Relaxed structures: Fm-3m CdF2(110) on I-42d CuBS2(101)

4 cells of CdF2(110) on 3 of CuBS2(101), with [1-11] along [1-3-1]; the film is strained by −1.9% and −4.3% in the plane and +3.5% along its normal. The learned potential PET-MAD placed the film on the substrate, for up to three pairs of terminations. DFT then relaxed up to 6 Å on each side of the interface, with the rest of the substrate held and the rest of the film rigid, and the same atoms of each slab alone.

The interface (30 B, 40 Cd, 30 Cu, 80 F and 60 S atoms), relaxed in r2SCAN+rVV10:
240
Lattice="7.4615 5.1469 0 -7.4615 5.1469 0 0 0 53.76" pbc="T T F"
S -3.763 3.147 6.642
S 1.211 3.147 6.642
S -1.276 8.294 6.642
S -1.509 1.064 7.271
S -3.996 6.211 7.271
S 0.979 6.211 7.271
B -4.706 4.503 7.459
B 0.268 4.503 7.459
B 5.242 4.503 7.459
B -2.511 2.561 7.947
B 2.464 2.561 7.947
B -0.024 7.708 7.947
S -1.321 4.152 8.289
S 3.653 4.152 8.289
S 1.166 9.299 8.289
Cu -0.063 0.728 9.017
Cu -2.55 5.875 9.017
Cu 2.424 5.875 9.017
S 1.515 2.241 9.605
S -0.972 7.388 9.605
S 4.003 7.388 9.605
Cu -4.967 3.855 10.099
Cu 0.007 3.855 10.099
Cu 4.981 3.855 10.099
S -3.734 5.572 10.912
S 1.241 5.572 10.912
S 6.215 5.572 10.912
B -2.49 1.873 11.231
B 2.484 1.873 11.231
B -0.003 7.02 11.231
S -1.506 3.468 11.766
S 3.468 3.468 11.766
S 0.981 8.615 11.766
B -2.487 5.055 12.311
B 2.487 5.055 12.311
B 0 10.202 12.311
S 1.244 1.368 12.625
S -1.244 6.515 12.625
S 3.731 6.515 12.625
Cu 0 3.083 13.399
Cu -2.487 8.229 13.399
Cu 2.487 8.229 13.399
S -3.468 4.67 13.944
S 1.506 4.67 13.944
S 6.481 4.67 13.944
Cu -4.974 6.257 14.488
Cu 0 6.257 14.488
Cu 4.974 6.257 14.488
S -1.244 2.824 15.263
S 3.731 2.824 15.263
S 1.244 7.971 15.263
B -2.487 4.284 15.577
B 2.487 4.284 15.577
B 0 9.431 15.577
S 0.981 0.725 16.121
S -1.507 5.872 16.121
S 3.468 5.872 16.121
B 0 2.312 16.666
B -2.487 7.459 16.666
B 2.487 7.459 16.666
S -3.731 3.772 16.98
S 1.244 3.772 16.98
S -1.244 8.919 16.98
Cu -4.974 5.486 17.754
Cu 0 5.486 17.754
Cu 4.974 5.486 17.754
S -0.981 1.927 18.299
S -3.468 7.074 18.299
S 1.507 7.074 18.299
Cu -2.487 3.514 18.843
Cu 2.487 3.514 18.843
Cu 0 8.661 18.843
S -6.218 5.228 19.618
S -1.244 5.228 19.618
S 3.731 5.228 19.618
B 0 1.541 19.932
B -2.487 6.688 19.932
B 2.487 6.688 19.932
S -3.994 3.128 20.476
S 0.981 3.128 20.476
S -1.506 8.275 20.476
B -4.974 4.716 21.02
B 0 4.716 21.02
B 4.974 4.716 21.02
S -1.244 1.029 21.335
S -3.731 6.176 21.335
S 1.244 6.176 21.335
Cu -2.487 2.743 22.109
Cu 2.487 2.743 22.109
Cu 0 7.89 22.109
S -5.963 4.343 22.65
S -0.977 4.322 22.664
S 3.989 4.334 22.665
Cu -0.05 0.763 23.248
Cu -2.49 5.9 23.197
Cu 2.465 5.902 23.21
S -1.256 7.635 23.931
S 3.73 7.627 23.934
S 1.251 2.472 23.958
B -4.968 3.925 24.267
B 0.011 3.93 24.302
B 4.959 3.932 24.309
S -3.98 5.507 24.822
S 0.988 5.501 24.855
S 5.898 5.529 24.906
B -0.021 7.104 25.328
B -2.573 1.982 25.397
B 2.48 1.95 25.36
S 1.227 8.569 25.642
S -1.238 3.396 25.741
S 3.732 3.428 25.734
Cu 0.171 0.155 26.205
Cu -2.315 5.283 26.223
Cu 2.495 5.143 26.488
S -0.891 6.822 26.974
S 3.869 6.851 26.976
S 1.761 1.471 27.052
Cu 0.254 3.046 27.298
Cu -2.257 8.537 27.405
Cu 2.499 8.478 27.482
F 1.359 4.514 28.227
F 6.064 4.753 28.804
F -5.33 4.433 29.166
Cd 0.153 6.101 29.21
F -1.29 2.284 29.319
Cd -3.578 5.955 29.307
Cd 4.316 6.134 29.314
Cd 0.372 0.853 29.393
F -1.708 4.843 29.378
F -2.056 7.526 29.417
F 2.198 6.912 29.58
F 2.183 2.08 29.737
F 3.97 4.734 31.014
Cd -1.536 3.524 31.231
F 0.415 4.764 31.173
F 0.165 7.259 31.236
F 0.247 9.843 31.224
F -3.569 4.722 31.282
F 4.16 7.275 31.316
Cd 2.13 8.47 31.254
Cd -1.643 8.559 31.324
Cd 2.149 3.4 31.445
F 0.229 2.126 31.454
F -3.453 7.295 31.572
F -1.56 4.691 33.201
F 5.816 4.689 33.209
Cd 0.281 5.991 33.239
F 2.136 7.28 33.219
Cd 0.252 0.826 33.289
F -1.599 2.16 33.338
F -5.365 4.645 33.256
F 2.191 4.715 33.275
Cd -3.468 5.949 33.308
Cd 4.025 6.033 33.26
F -1.538 7.29 33.339
F 2.108 2.124 33.369
F 0.274 2.114 35.237
Cd -1.592 3.415 35.238
Cd 2.139 3.415 35.238
F -3.457 4.718 35.237
F 0.274 4.718 35.237
F 4.004 4.718 35.237
F -3.457 7.261 35.237
F 0.274 7.261 35.237
F 4.005 7.261 35.237
Cd -1.592 8.562 35.238
Cd 2.139 8.562 35.238
F 0.274 9.865 35.237
Cd 0.274 0.842 37.206
F -1.592 2.145 37.206
F 2.139 2.145 37.206
F -5.322 4.687 37.206
F -1.591 4.687 37.206
F 2.139 4.687 37.206
F 5.87 4.687 37.206
Cd -3.457 5.989 37.206
Cd 0.274 5.989 37.206
Cd 4.004 5.989 37.206
F -1.592 7.292 37.206
F 2.139 7.292 37.206
F 0.274 2.114 39.174
Cd -1.592 3.415 39.174
Cd 2.139 3.415 39.174
F -3.457 4.718 39.174
F 0.274 4.718 39.174
F 4.004 4.718 39.174
F -3.457 7.261 39.174
F 0.274 7.261 39.174
F 4.005 7.261 39.174
Cd -1.592 8.562 39.174
Cd 2.139 8.562 39.174
F 0.274 9.865 39.174
Cd 0.274 0.842 41.142
F -1.592 2.145 41.142
F 2.139 2.145 41.142
F -5.322 4.687 41.142
F -1.591 4.687 41.142
F 2.139 4.687 41.142
F 5.87 4.687 41.142
Cd -3.457 5.989 41.142
Cd 0.274 5.989 41.142
Cd 4.004 5.989 41.142
F -1.592 7.292 41.142
F 2.139 7.292 41.142
F 0.273 2.109 43.107
Cd -1.592 3.415 43.075
Cd 2.138 3.415 43.075
F -3.458 4.721 43.107
F 0.273 4.721 43.107
F 4.003 4.721 43.107
F -3.458 7.256 43.107
F 0.273 7.256 43.107
F 4.004 7.256 43.107
Cd -1.592 8.562 43.075
Cd 2.138 8.562 43.075
F 0.272 9.867 43.107
F -1.593 2.13 45.026
F 2.138 2.13 45.026
F -5.325 4.698 45.023
F -1.594 4.698 45.023
F 2.137 4.698 45.023
F 5.867 4.698 45.023
F -1.593 7.277 45.026
F 2.138 7.277 45.026
Cd 0.273 0.84 45.143
Cd -3.458 5.987 45.143
Cd 0.273 5.987 45.143
Cd 4.003 5.987 45.143
Cd -1.588 3.416 46.891
Cd 2.143 3.416 46.891
Cd -1.588 8.563 46.891
Cd 2.143 8.563 46.891
F 0.279 2.156 47.07
F -3.455 4.674 47.075
F 0.276 4.674 47.075
F 4.006 4.674 47.075
F -3.451 7.303 47.07
F 0.279 7.303 47.07
F 4.01 7.303 47.07
F 0.276 9.821 47.075

The strained slab of Fm-3m CdF2(110) alone (40 Cd and 80 F atoms), relaxed in r2SCAN+rVV10:
120
Lattice="7.4615 5.1469 0 -7.4615 5.1469 0 0 0 32" pbc="T T F"
F -1.577 2.12 7.126
F 2.153 2.122 7.125
F -5.308 4.749 7.126
F 5.885 4.75 7.127
F -1.578 4.75 7.126
F 2.154 4.751 7.126
F -1.578 7.267 7.125
F 2.153 7.266 7.125
Cd 0.289 0.862 7.299
Cd -3.443 6.009 7.298
Cd 0.287 6.009 7.298
Cd 4.02 6.008 7.299
Cd -1.577 3.436 9.058
Cd 2.154 3.435 9.057
Cd -1.577 8.581 9.058
Cd 2.154 8.582 9.057
F 0.288 2.145 9.158
F -3.443 4.726 9.156
F 0.289 4.727 9.156
F 4.02 4.726 9.157
F -3.443 7.29 9.157
F 0.289 7.29 9.157
F 4.02 7.291 9.157
F 0.288 9.872 9.157
Cd 0.288 0.861 11.112
F -1.577 2.169 11.076
F 2.153 2.169 11.077
F -5.309 4.7 11.078
F -1.577 4.702 11.078
F 2.154 4.701 11.078
F 5.884 4.7 11.078
Cd -3.443 6.008 11.112
Cd 0.289 6.008 11.112
Cd 4.019 6.008 11.112
F -1.578 7.314 11.078
F 2.154 7.316 11.077
F 0.288 2.133 13.048
Cd -1.577 3.434 13.048
Cd 2.153 3.434 13.048
F -3.443 4.737 13.047
F 0.288 4.737 13.047
F 4.019 4.737 13.047
F -3.442 7.28 13.048
F 0.288 7.28 13.048
F 4.019 7.28 13.048
Cd -1.577 8.581 13.048
Cd 2.153 8.581 13.048
F 0.288 9.884 13.047
Cd 0.288 0.861 15.016
F -1.577 2.164 15.016
F 2.153 2.164 15.016
F -5.308 4.706 15.016
F -1.577 4.706 15.016
F 2.154 4.706 15.016
F 5.884 4.706 15.016
Cd -3.443 6.008 15.016
Cd 0.288 6.008 15.016
Cd 4.019 6.008 15.016
F -1.577 7.311 15.016
F 2.153 7.311 15.016
F 0.288 2.133 16.984
Cd -1.577 3.434 16.984
Cd 2.153 3.434 16.984
F -3.443 4.737 16.984
F 0.288 4.737 16.984
F 4.019 4.737 16.984
F -3.442 7.28 16.984
F 0.288 7.28 16.984
F 4.019 7.28 16.984
Cd -1.577 8.581 16.984
Cd 2.153 8.581 16.984
F 0.288 9.884 16.984
Cd 0.288 0.861 18.953
F -1.577 2.164 18.952
F 2.153 2.164 18.952
F -5.308 4.706 18.952
F -1.577 4.706 18.952
F 2.154 4.706 18.952
F 5.884 4.706 18.952
Cd -3.443 6.008 18.953
Cd 0.288 6.008 18.953
Cd 4.019 6.008 18.953
F -1.577 7.311 18.952
F 2.153 7.311 18.952
F 0.288 2.128 20.917
Cd -1.578 3.434 20.885
Cd 2.153 3.434 20.885
F -3.444 4.74 20.918
F 0.287 4.74 20.918
F 4.018 4.74 20.918
F -3.443 7.275 20.917
F 0.288 7.275 20.917
F 4.018 7.275 20.917
Cd -1.578 8.581 20.885
Cd 2.153 8.581 20.885
F 0.287 9.887 20.918
F -1.579 2.149 22.836
F 2.152 2.149 22.836
F -5.31 4.717 22.834
F -1.58 4.717 22.834
F 2.151 4.717 22.834
F 5.882 4.717 22.834
F -1.579 7.296 22.836
F 2.152 7.296 22.836
Cd 0.287 0.859 22.953
Cd -3.444 6.006 22.953
Cd 0.287 6.006 22.953
Cd 4.018 6.006 22.953
Cd -1.574 3.435 24.701
Cd 2.157 3.435 24.701
Cd -1.574 8.582 24.701
Cd 2.157 8.582 24.701
F 0.294 2.175 24.88
F -3.441 4.693 24.885
F 0.29 4.693 24.885
F 4.021 4.693 24.885
F -3.437 7.322 24.88
F 0.294 7.322 24.88
F 4.024 7.322 24.88
F 0.29 9.84 24.885

The interface (30 B, 40 Cd, 30 Cu, 80 F and 60 S atoms), relaxed in r2SCAN+rVV10:
240
Lattice="7.4615 5.1469 0 -7.4615 5.1469 0 0 0 56" pbc="T T F"
S -5.622 5.088 7.596
S -0.648 5.088 7.596
S 4.327 5.088 7.596
Cu -2.4 3.954 7.747
Cu 2.574 3.954 7.747
Cu 0.087 9.101 7.747
Cu 0.241 1.209 8.568
Cu -2.246 6.356 8.568
Cu 2.728 6.356 8.568
S -3.783 3.138 9.117
S 1.191 3.138 9.117
S -1.296 8.284 9.117
B -5.02 4.648 9.363
B -0.045 4.648 9.363
B 4.929 4.648 9.363
S -1.505 1.075 9.934
S -3.992 6.222 9.934
S 0.982 6.222 9.934
B -2.477 2.661 10.495
B 2.497 2.661 10.495
B 0.01 7.808 10.495
S -1.253 4.126 10.805
S 3.721 4.126 10.805
S 1.234 9.273 10.805
Cu -0.012 0.695 11.577
Cu -2.5 5.842 11.577
Cu 2.475 5.842 11.577
S 1.515 2.265 12.121
S -0.972 7.412 12.121
S 4.002 7.412 12.121
Cu -4.974 3.853 12.664
Cu 0 3.853 12.664
Cu 4.974 3.853 12.664
S -3.731 5.567 13.439
S 1.244 5.567 13.439
S 6.218 5.567 13.439
B -2.487 1.881 13.753
B 2.487 1.881 13.753
B 0 7.027 13.753
S -1.506 3.468 14.297
S 3.468 3.468 14.297
S 0.981 8.615 14.297
B -2.487 5.055 14.842
B 2.487 5.055 14.842
B 0 10.202 14.842
S 1.244 1.368 15.156
S -1.244 6.515 15.156
S 3.731 6.515 15.156
Cu 0 3.083 15.93
Cu -2.487 8.229 15.93
Cu 2.487 8.229 15.93
S -3.468 4.67 16.475
S 1.506 4.67 16.475
S 6.481 4.67 16.475
Cu -4.974 6.257 17.019
Cu 0 6.257 17.019
Cu 4.974 6.257 17.019
S -1.244 2.824 17.794
S 3.731 2.824 17.794
S 1.244 7.971 17.794
B -2.487 4.284 18.108
B 2.487 4.284 18.108
B 0 9.431 18.108
S 0.981 0.725 18.652
S -1.507 5.872 18.652
S 3.468 5.872 18.652
B 0 2.312 19.197
B -2.487 7.459 19.197
B 2.487 7.459 19.197
S -3.731 3.772 19.511
S 1.244 3.772 19.511
S -1.244 8.919 19.511
Cu -4.974 5.486 20.285
Cu 0 5.486 20.285
Cu 4.974 5.486 20.285
S -0.981 1.927 20.83
S -3.468 7.074 20.83
S 1.507 7.074 20.83
Cu -2.487 3.514 21.374
Cu 2.487 3.514 21.374
Cu 0 8.661 21.374
S -6.218 5.228 22.149
S -1.244 5.228 22.149
S 3.731 5.228 22.149
B 0 1.541 22.463
B -2.487 6.688 22.463
B 2.487 6.688 22.463
S -3.994 3.128 23.007
S 0.981 3.128 23.007
S -1.506 8.275 23.007
B 4.961 4.715 23.543
B -4.976 4.727 23.555
B -0.01 4.721 23.554
S -1.251 1.025 23.872
S -3.728 6.173 23.88
S 1.241 6.167 23.87
Cu 0.039 7.901 24.604
Cu -2.506 2.732 24.711
Cu 2.461 2.728 24.693
S -0.972 4.346 25.192
S -5.959 4.354 25.177
S 3.981 4.357 25.157
Cu -0.06 0.737 25.769
Cu 2.35 5.826 25.789
Cu -2.505 5.915 25.774
S -1.238 7.648 26.412
S 1.17 2.438 26.515
S 3.593 7.551 26.459
B -4.987 4.005 26.818
B 4.995 3.978 26.754
B 0.006 4.043 26.867
B -2.287 2.049 27.275
B 2.772 2.042 27.308
S -3.962 5.504 27.478
S 0.976 5.515 27.547
S 5.931 5.516 27.482
B -0.056 7.172 27.874
S -1.374 3.442 28.069
S 3.727 3.422 28.077
S 1.198 8.678 28.162
F -0.756 7.058 29.072
F 0.071 1.955 30.632
F -3.551 4.661 30.637
F 3.873 7.223 30.569
Cd -2.14 8.521 30.566
Cd 2.082 8.563 30.555
Cd -1.755 3.336 30.728
F 0.039 4.747 30.717
F 3.534 4.681 30.683
F -3.919 7.207 30.712
Cd 1.772 3.358 30.831
F -0.102 9.228 30.838
F 1.728 7.195 32.34
F -1.757 7.185 32.387
Cd -0.024 0.626 32.497
F -5.536 4.566 32.548
Cd -3.708 5.903 32.548
Cd 3.691 5.964 32.514
F -1.818 2.022 32.619
F 5.473 4.582 32.595
F 1.795 2.002 32.707
F -1.865 4.571 32.696
Cd -0.013 5.839 32.687
F 1.864 4.606 32.753
F -3.668 7.134 34.501
F 3.648 7.148 34.475
F -0.007 7.162 34.545
Cd -1.88 8.473 34.522
Cd 1.846 8.47 34.52
F -0.007 9.743 34.5
F -0.031 1.972 34.594
Cd -1.886 3.269 34.579
Cd 1.862 3.271 34.6
F -3.756 4.602 34.57
F -0.021 4.588 34.617
F 3.726 4.61 34.601
Cd -0.015 0.721 36.513
F -1.881 2.024 36.513
F 1.85 2.024 36.513
F -5.611 4.566 36.513
F -1.88 4.566 36.513
F 1.85 4.566 36.513
F 5.581 4.566 36.513
Cd -3.746 5.868 36.513
Cd -0.015 5.868 36.513
Cd 3.716 5.868 36.513
F -1.881 7.171 36.513
F 1.85 7.171 36.513
F -0.015 1.993 38.481
Cd -1.881 3.295 38.481
Cd 1.85 3.295 38.481
F -3.746 4.598 38.481
F -0.015 4.598 38.481
F 3.715 4.598 38.481
F -3.746 7.14 38.481
F -0.015 7.14 38.481
F 3.716 7.14 38.481
Cd -1.881 8.442 38.481
Cd 1.85 8.442 38.481
F -0.015 9.744 38.481
Cd -0.015 0.721 40.45
F -1.881 2.024 40.449
F 1.85 2.024 40.449
F -5.611 4.566 40.449
F -1.88 4.566 40.449
F 1.85 4.566 40.449
F 5.581 4.566 40.449
Cd -3.746 5.868 40.45
Cd -0.015 5.868 40.45
Cd 3.716 5.868 40.45
F -1.881 7.171 40.449
F 1.85 7.171 40.449
F -0.015 1.993 42.418
Cd -1.881 3.295 42.418
Cd 1.85 3.295 42.418
F -3.746 4.598 42.417
F -0.015 4.598 42.417
F 3.715 4.598 42.417
F -3.746 7.14 42.418
F -0.015 7.14 42.418
F 3.716 7.14 42.418
Cd -1.881 8.442 42.418
Cd 1.85 8.442 42.418
F -0.015 9.744 42.417
Cd -0.016 0.721 44.35
F -1.882 2.026 44.383
F 1.849 2.026 44.383
F -5.612 4.562 44.382
F -1.881 4.562 44.382
F 1.85 4.562 44.382
F 5.58 4.562 44.382
Cd -3.747 5.868 44.35
Cd -0.016 5.868 44.35
Cd 3.715 5.868 44.35
F -1.882 7.173 44.383
F 1.849 7.173 44.383
F -0.018 2.004 46.299
F -3.747 4.583 46.301
F -0.016 4.583 46.301
F 3.714 4.583 46.301
F -3.748 7.151 46.299
F -0.018 7.151 46.299
F 3.713 7.151 46.299
F -0.016 9.73 46.301
Cd -1.882 3.293 46.418
Cd 1.849 3.293 46.418
Cd -1.882 8.44 46.418
Cd 1.849 8.44 46.418
Cd -0.011 0.722 48.167
Cd -3.742 5.869 48.167
Cd -0.011 5.869 48.167
Cd 3.719 5.869 48.167
F -5.606 4.609 48.345
F -1.875 4.609 48.345
F 1.856 4.609 48.345
F 5.586 4.609 48.345
F -1.879 1.98 48.35
F 1.852 1.98 48.35
F -1.879 7.127 48.35
F 1.852 7.127 48.35
